Relaxed crystal structures

Ti2TaC (Cmmm), relaxed in r2SCAN:
{"group": "Cmmm", "cell": {"a": 4.454, "b": 8.61, "c": 2.995}, "sites": [["Ti", "4i", 0, 0.1664, 0], ["Ta", "2c", 0.5, 0, 0.5], ["C", "2d", 0, 0, 0.5]]}

Ti2TaC (P63/mmc), relaxed in r2SCAN:
{"group": "P6_3/mmc", "cell": {"a": 2.998, "c": 14.682}, "sites": [["Ti", "4f", "1/3", "2/3", 0.0817], ["Ta", "2d", "1/3", "2/3", 0.75], ["C", "2a", 0, 0, 0]]}

Ti2TaC (P63/mmc), relaxed in r2SCAN:
{"group": "P6_3/mmc", "cell": {"a": 3.055, "c": 28.595}, "sites": [["Ti", "2a", 0, 0, 0], ["C", "4f", "2/3", "1/3", 0.0448], ["Ta", "4f", "1/3", "2/3", 0.088], ["Ti", "4e", 0, 0, 0.1706], ["Ti", "2c", "1/3", "2/3", 0.25]]}

Ti2TaC (C2/m), relaxed in r2SCAN:
{"group": "C2/m", "cell": {"a": 10.099, "b": 3.127, "c": 16.012, "beta": 111.93}, "sites": [["Ti", "4i", 0.1761, 0, 0.0457], ["Ti", "4i", 0.4837, 0, 0.129], ["Ti", "4i", 0.8351, 0, 0.2199], ["Ti", "4i", 0.1433, 0, 0.304], ["Ta", "4i", 0.4822, 0, 0.3917], ["Ta", "4i", 0.8249, 0, 0.4629], ["C", "4i", 0.8294, 0, 0.0865], ["C", "4i", 0.4894, 0, 0.2588]]}

Ti2TaC (P21/m), relaxed in r2SCAN:
{"group": "P2_1/m", "cell": {"a": 5.839, "b": 3.007, "c": 13.211, "beta": 91.19}, "sites": [["Ti", "2e", 0.1256, 0.25, 0.091], ["Ti", "2e", 0.6197, 0.25, 0.0775], ["C", "2e", 0.373, 0.75, 0.0839], ["Ti", "2e", 0.3673, 0.75, 0.2467], ["Ti", "2e", 0.8677, 0.75, 0.2574], ["C", "2e", 0.1176, 0.25, 0.249], ["Ta", "2e", 0.1216, 0.25, 0.4141], ["Ta", "2e", 0.6204, 0.25, 0.4171]]}

Ti2TaC (P21/m), no spin, relaxed in r2SCAN:
{"group": "P2_1/m", "cell": {"a": 6.346, "b": 3.145, "c": 58.465, "beta": 91.8}, "sites": [["Ti", "2e", 0.1459, 0.25, 0.0168], ["Ti", "2e", 0.5995, 0.25, 0.0181], ["C", "2e", 0.3727, 0.75, 0.0174], ["Ti", "2e", 0.8912, 0.75, 0.0516], ["Ti", "2e", 0.3449, 0.75, 0.053], ["C", "2e", 0.118, 0.25, 0.0523], ["Ti", "2e", 0.6366, 0.25, 0.0865], ["Ti", "2e", 0.0903, 0.25, 0.0878], ["C", "2e", 0.8634, 0.75, 0.0872], ["Ti", "2e", 0.3819, 0.75, 0.1214], ["Ti", "2e", 0.8356, 0.75, 0.1227], ["C", "2e", 0.6088, 0.25, 0.122], ["Ti", "2e", 0.1273, 0.25, 0.1562], ["Ti", "2e", 0.581, 0.25, 0.1576], ["C", "2e", 0.3541, 0.75, 0.1569], ["Ti", "2e", 0.8727, 0.75, 0.1911], ["Ti", "2e", 0.3265, 0.75, 0.1924], ["C", "2e", 0.0995, 0.25, 0.1918], ["Ti", "2e", 0.6175, 0.25, 0.226], ["Ti", "2e", 0.0717, 0.25, 0.2273], ["C", "2e", 0.8448, 0.75, 0.2266], ["Ti", "2e", 0.3642, 0.75, 0.2609], ["Ti", "2e", 0.8171, 0.75, 0.2621], ["C", "2e", 0.5902, 0.25, 0.2617], ["Ti", "2e", 0.1078, 0.25, 0.2958], ["Ti", "2e", 0.5645, 0.25, 0.2973], ["C", "2e", 0.3365, 0.75, 0.2964], ["Ti", "2e", 0.8475, 0.75, 0.3323], ["Ti", "2e", 0.3094, 0.75, 0.3323], ["C", "2e", 0.0767, 0.25, 0.3303], ["Ta", "2e", 0.0848, 0.25, 0.367], ["Ta", "2e", 0.5885, 0.25, 0.3637], ["Ta", "2e", 0.3504, 0.75, 0.395], ["Ta", "2e", 0.8396, 0.75, 0.3953], ["Ta", "2e", 0.1037, 0.25, 0.4244], ["Ta", "2e", 0.6035, 0.25, 0.4251], ["Ta", "2e", 0.361, 0.75, 0.455], ["Ta", "2e", 0.8632, 0.75, 0.455], ["Ta", "2e", 0.1208, 0.25, 0.4851], ["Ta", "2e", 0.6206, 0.25, 0.4851]]}

Ti2TaC (C2/m), relaxed in r2SCAN:
{"group": "C2/m", "cell": {"a": 10.105, "b": 3.141, "c": 73.491, "beta": 88.98}, "sites": [["Ti", "4i", 0.1491, 0, 0.0094], ["Ti", "4i", 0.4061, 0, 0.0255], ["Ti", "4i", 0.7042, 0, 0.0443], ["Ti", "4i", 0.9612, 0, 0.0604], ["Ti", "4i", 0.2593, 0, 0.0792], ["Ti", "4i", 0.5164, 0, 0.0953], ["Ti", "4i", 0.8145, 0, 0.1141], ["Ti", "4i", 0.0715, 0, 0.1303], ["Ti", "4i", 0.3695, 0, 0.149], ["Ti", "4i", 0.6265, 0, 0.1652], ["Ti", "4i", 0.9244, 0, 0.1839], ["Ti", "4i", 0.1814, 0, 0.2001], ["Ti", "4i", 0.4794, 0, 0.2188], ["Ti", "4i", 0.7361, 0, 0.2351], ["Ti", "4i", 0.0334, 0, 0.2537], ["Ti", "4i", 0.29, 0, 0.27], ["Ti", "4i", 0.5872, 0, 0.2886], ["Ti", "4i", 0.8435, 0, 0.3052], ["Ti", "4i", 0.1404, 0, 0.3238], ["Ti", "4i", 0.3965, 0, 0.3407], ["Ta", "4i", 0.6802, 0, 0.3582], ["Ta", "4i", 0.9766, 0, 0.3728], ["Ta", "4i", 0.2758, 0, 0.3879], ["Ta", "4i", 0.5737, 0, 0.4024], ["Ta", "4i", 0.8701, 0, 0.4176], ["Ta", "4i", 0.1648, 0, 0.4326], ["Ta", "4i", 0.4614, 0, 0.4477], ["Ta", "4i", 0.7584, 0, 0.4626], ["Ta", "4i", 0.0554, 0, 0.4775], ["Ta", "4i", 0.3519, 0, 0.4925], ["C", "4i", 0.7776, 0, 0.0175], ["C", "4i", 0.3327, 0, 0.0524], ["C", "4i", 0.8879, 0, 0.0873], ["C", "4i", 0.443, 0, 0.1222], ["C", "4i", 0.998, 0, 0.1571], ["C", "4i", 0.5529, 0, 0.192], ["C", "4i", 0.1079, 0, 0.2269], ["C", "4i", 0.6619, 0, 0.2619], ["C", "4i", 0.2155, 0, 0.2968], ["C", "4i", 0.7708, 0, 0.3315]]}

Ti2TaC (C2/m), relaxed in r2SCAN:
{"group": "C2/m", "cell": {"a": 10.157, "b": 3.125, "c": 72.126, "beta": 88.79}, "sites": [["Ti", "4i", 0.147, 0, 0.0093], ["Ti", "4i", 0.4017, 0, 0.0262], ["Ti", "4i", 0.6975, 0, 0.0455], ["Ti", "4i", 0.9586, 0, 0.0637], ["Ti", "4i", 0.2281, 0, 0.0796], ["Ti", "4i", 0.4886, 0, 0.0979], ["Ti", "4i", 0.7826, 0, 0.1169], ["Ti", "4i", 0.0362, 0, 0.134], ["Ti", "4i", 0.3304, 0, 0.1531], ["Ti", "4i", 0.5911, 0, 0.1713], ["Ti", "4i", 0.8605, 0, 0.1873], ["Ti", "4i", 0.1217, 0, 0.2055], ["Ti", "4i", 0.4172, 0, 0.2247], ["Ti", "4i", 0.6716, 0, 0.2418], ["Ti", "4i", 0.9672, 0, 0.2605], ["Ti", "4i", 0.2223, 0, 0.2776], ["Ti", "4i", 0.5052, 0, 0.2952], ["Ta", "4i", 0.8002, 0, 0.3104], ["Ta", "4i", 0.0964, 0, 0.3255], ["Ti", "4i", 0.3903, 0, 0.3409], ["Ta", "4i", 0.6861, 0, 0.3557], ["Ta", "4i", 0.9838, 0, 0.3709], ["Ta", "4i", 0.2809, 0, 0.3861], ["Ti", "4i", 0.5752, 0, 0.4014], ["Ta", "4i", 0.8699, 0, 0.4165], ["Ta", "4i", 0.1675, 0, 0.4317], ["Ta", "4i", 0.4655, 0, 0.4467], ["Ti", "4i", 0.7599, 0, 0.4621], ["Ta", "4i", 0.0531, 0, 0.4772], ["Ta", "4i", 0.351, 0, 0.4925], ["C", "4i", 0.7752, 0, 0.0179], ["C", "4i", 0.3234, 0, 0.0533], ["C", "4i", 0.5931, 0, 0.0717], ["C", "4i", 0.863, 0, 0.0899], ["C", "4i", 0.4094, 0, 0.1255], ["C", "4i", 0.9562, 0, 0.161], ["C", "4i", 0.226, 0, 0.1793], ["C", "4i", 0.4959, 0, 0.1977], ["C", "4i", 0.0432, 0, 0.2332], ["C", "4i", 0.5953, 0, 0.2688]]}

Ti2TaC (C2/m), relaxed in r2SCAN:
{"group": "C2/m", "cell": {"a": 19.473, "b": 3.114, "c": 39.325, "beta": 103.61}, "sites": [["Ti", "4i", 0.186, 0, 0.0079], ["Ti", "4i", 0.5748, 0, 0.0263], ["Ti", "4i", 0.947, 0, 0.0429], ["Ti", "4i", 0.3359, 0, 0.0613], ["Ti", "4i", 0.7078, 0, 0.0771], ["Ti", "4i", 0.0966, 0, 0.0955], ["Ti", "4i", 0.4689, 0, 0.1121], ["Ti", "4i", 0.8577, 0, 0.1304], ["Ti", "4i", 0.2296, 0, 0.1461], ["Ti", "4i", 0.6182, 0, 0.1644], ["Ti", "4i", 0.9907, 0, 0.1812], ["Ti", "4i", 0.3798, 0, 0.1999], ["Ti", "4i", 0.7512, 0, 0.2151], ["Ti", "4i", 0.1398, 0, 0.2336], ["Ti", "4i", 0.5127, 0, 0.2513], ["Ti", "4i", 0.9016, 0, 0.2693], ["Ti", "4i", 0.2733, 0, 0.2839], ["Ti", "4i", 0.6625, 0, 0.3034], ["Ti", "4i", 0.0336, 0, 0.3211], ["Ti", "4i", 0.7992, 0, 0.3529], ["Ta", "4i", 0.4156, 0, 0.3366], ["Ta", "4i", 0.1861, 0, 0.3718], ["Ta", "4i", 0.5766, 0, 0.3858], ["Ta", "4i", 0.9666, 0, 0.399], ["Ta", "4i", 0.3585, 0, 0.4155], ["Ta", "4i", 0.7482, 0, 0.4316], ["Ta", "4i", 0.1369, 0, 0.4463], ["Ta", "4i", 0.5255, 0, 0.4612], ["Ta", "4i", 0.9158, 0, 0.4767], ["Ta", "4i", 0.3059, 0, 0.4924], ["C", "4i", 0.3805, 0, 0.0175], ["C", "4i", 0.1414, 0, 0.0517], ["C", "4i", 0.9024, 0, 0.0867], ["C", "4i", 0.6632, 0, 0.1208], ["C", "4i", 0.424, 0, 0.156], ["C", "4i", 0.1846, 0, 0.1899], ["C", "4i", 0.9467, 0, 0.2252], ["C", "4i", 0.7064, 0, 0.2588], ["C", "4i", 0.4688, 0, 0.2944], ["C", "4i", 0.23, 0, 0.3271]]}

Ti2TaC (P21/m), relaxed in r2SCAN:
{"group": "P2_1/m", "cell": {"a": 5.014, "b": 3.107, "c": 73.985, "beta": 87.4}, "sites": [["Ti", "2e", 0.2416, 0.25, 0.9992], ["Ti", "2e", 0.05, 0.75, 0.0333], ["Ti", "2e", 0.8584, 0.25, 0.0673], ["Ti", "2e", 0.6667, 0.75, 0.1014], ["Ti", "2e", 0.475, 0.25, 0.1354], ["Ti", "2e", 0.2833, 0.75, 0.1695], ["Ti", "2e", 0.0912, 0.25, 0.2035], ["Ti", "2e", 0.8991, 0.75, 0.2375], ["Ti", "2e", 0.7068, 0.25, 0.2716], ["Ti", "2e", 0.5109, 0.75, 0.3057], ["Ti", "2e", 0.3291, 0.25, 0.3398], ["Ti", "2e", 0.5668, 0.25, 0.0348], ["Ti", "2e", 0.3752, 0.75, 0.0689], ["Ti", "2e", 0.1835, 0.25, 0.1029], ["Ti", "2e", -0.0082, 0.75, 0.1369], ["Ti", "2e", 0.8, 0.25, 0.171], ["Ti", "2e", 0.608, 0.75, 0.205], ["Ti", "2e", 0.4159, 0.25, 0.239], ["Ti", "2e", 0.2225, 0.75, 0.273], ["Ti", "2e", 0.0289, 0.25, 0.3072], ["Ta", "2e", 0.8268, 0.75, 0.3408], ["Ta", "2e", 0.8306, 0.25, 0.3725], ["Ta", "2e", 0.331, 0.75, 0.3725], ["Ta", "2e", 0.8125, 0.75, 0.4042], ["Ta", "2e", 0.3125, 0.25, 0.4043], ["Ta", "2e", 0.7942, 0.25, 0.4361], ["Ta", "2e", 0.2941, 0.75, 0.436], ["Ta", "2e", 0.7722, 0.75, 0.468], ["Ta", "2e", 0.2721, 0.25, 0.468], ["Ta", "2e", 0.75, 0.25, 0.5], ["C", "2e", 0.9042, 0.25, 0.017], ["C", "2e", 0.7126, 0.75, 0.0511], ["C", "2e", 0.521, 0.25, 0.0851], ["C", "2e", 0.3292, 0.75, 0.1192], ["C", "2e", 0.1375, 0.25, 0.1532], ["C", "2e", -0.0542, 0.75, 0.1872], ["C", "2e", 0.7537, 0.25, 0.2213], ["C", "2e", 0.5611, 0.75, 0.2553], ["C", "2e", 0.3681, 0.25, 0.2893], ["C", "2e", 0.1763, 0.75, 0.3231]]}

Ti2TaC (Fddd), no spin, relaxed in r2SCAN:
{"group": "Fddd", "origin": 2, "cell": {"a": 8.196, "b": 6.059, "c": 18.814}, "sites": [["Ti", "32h", 0.1207, 0.3607, 0.4597], ["Ta", "16f", 0.125, 0.3731, 0.125], ["C", "16g", 0.125, 0.125, 0.7064]]}

Ti2TaC (P21/m), relaxed in r2SCAN:
{"group": "P2_1/m", "cell": {"a": 5.278, "b": 3.02, "c": 7.467, "beta": 77.96}, "sites": [["Ti", "2e", 0.2294, 0.25, 1.0079], ["Ti", "2e", -0.0385, 0.75, 0.3337], ["Ta", "2e", 0.47, 0.25, 0.3413], ["C", "2e", 0.8462, 0.25, 0.1696]]}

Ti2TaC (C2/m), relaxed in r2SCAN:
{"group": "C2/m", "cell": {"a": 10.272, "b": 6.157, "c": 36.622, "beta": 91.53}, "sites": [["Ti", "4i", 0.671, 0, 0.0321], ["Ti", "4i", 0.1728, 0, 0.0319], ["Ti", "8j", 0.9187, 0.2576, 0.0323], ["Ti", "4i", 0.0024, 0, 0.1049], ["Ti", "4i", 0.5004, 0, 0.1036], ["Ti", "8j", 0.2572, 0.2346, 0.1023], ["Ti", "4i", 0.3445, 0, 0.1677], ["Ti", "4i", 0.8463, 0, 0.1685], ["Ti", "8j", 0.5892, 0.2653, 0.1698], ["Ti", "4i", 0.6723, 0, 0.2413], ["Ti", "4i", 0.1701, 0, 0.2401], ["Ti", "8j", 0.9272, 0.2347, 0.2387], ["Ti", "4i", 0.014, 0, 0.3045], ["Ti", "4i", 0.5155, 0, 0.3059], ["Ti", "8j", 0.2616, 0.2598, 0.3064], ["Ta", "4i", 0.2391, 0, 0.3717], ["Ta", "4i", 0.7391, 0, 0.3718], ["Ta", "8j", -0.0107, 0.2516, 0.3718], ["Ta", "4i", -0.006, 0, 0.4358], ["Ta", "4i", 0.494, 0, 0.4359], ["Ta", "8j", 0.2437, 0.2493, 0.4359], ["Ta", "4i", 0.2498, 0, 0.5001], ["Ta", "4h", 0, 0.2494, 0.5], ["C", "2a", 0, 0, 0], ["C", "2b", 0, 0.5, 0], ["C", "4e", 0.25, 0.25, 0], ["C", "4i", 0.3389, 0, 0.0682], ["C", "4i", 0.1734, 0, 0.1362], ["C", "8j", 0.9234, 0.25, 0.136], ["C", "4i", 0.0081, 0, 0.2044], ["C", "4i", 0.8431, 0, 0.272], ["C", "8j", 0.5937, 0.2486, 0.2724]]}

Ti2TaC (P21/m), no spin, relaxed in r2SCAN:
{"group": "P2_1/m", "cell": {"a": 5.213, "b": 3.043, "c": 7.587, "beta": 77.21}, "sites": [["Ti", "2e", 0.2337, 0.25, 1.0005], ["Ta", "2e", -0.0439, 0.75, 0.3393], ["Ti", "2e", 0.4632, 0.25, 0.3445], ["C", "2e", 0.8441, 0.25, 0.1698]]}

Ti2TaC (P21/m), relaxed in r2SCAN:
{"group": "P2_1/m", "cell": {"a": 4.995, "b": 3.114, "c": 30.197, "beta": 100.55}, "sites": [["Ti", "2e", 0.0171, 0.25, 0.3437], ["Ti", "2e", 0.1178, 0.25, 0.1728], ["Ti", "2e", 0.2609, 0.25, 0.0021], ["Ti", "2e", 0.4029, 0.25, 0.8339], ["Ti", "2e", 0.4876, 0.25, 0.6616], ["Ti", "2e", 0.6646, 0.25, 0.0831], ["Ti", "2e", 0.8155, 0.25, 0.9135], ["Ti", "2e", 0.9319, 0.25, 0.7386], ["Ta", "2e", 0.2508, 0.25, 0.4999], ["Ta", "2e", 0.5524, 0.25, 0.2516], ["Ta", "2e", 0.6607, 0.25, 0.4205], ["Ta", "2e", 0.8378, 0.25, 0.5785], ["C", "2e", 0.2915, 0.25, 0.2995], ["C", "2e", 0.3843, 0.25, 0.1268], ["C", "2e", 0.5373, 0.25, 0.9577], ["C", "2e", 0.6792, 0.25, 0.788]]}
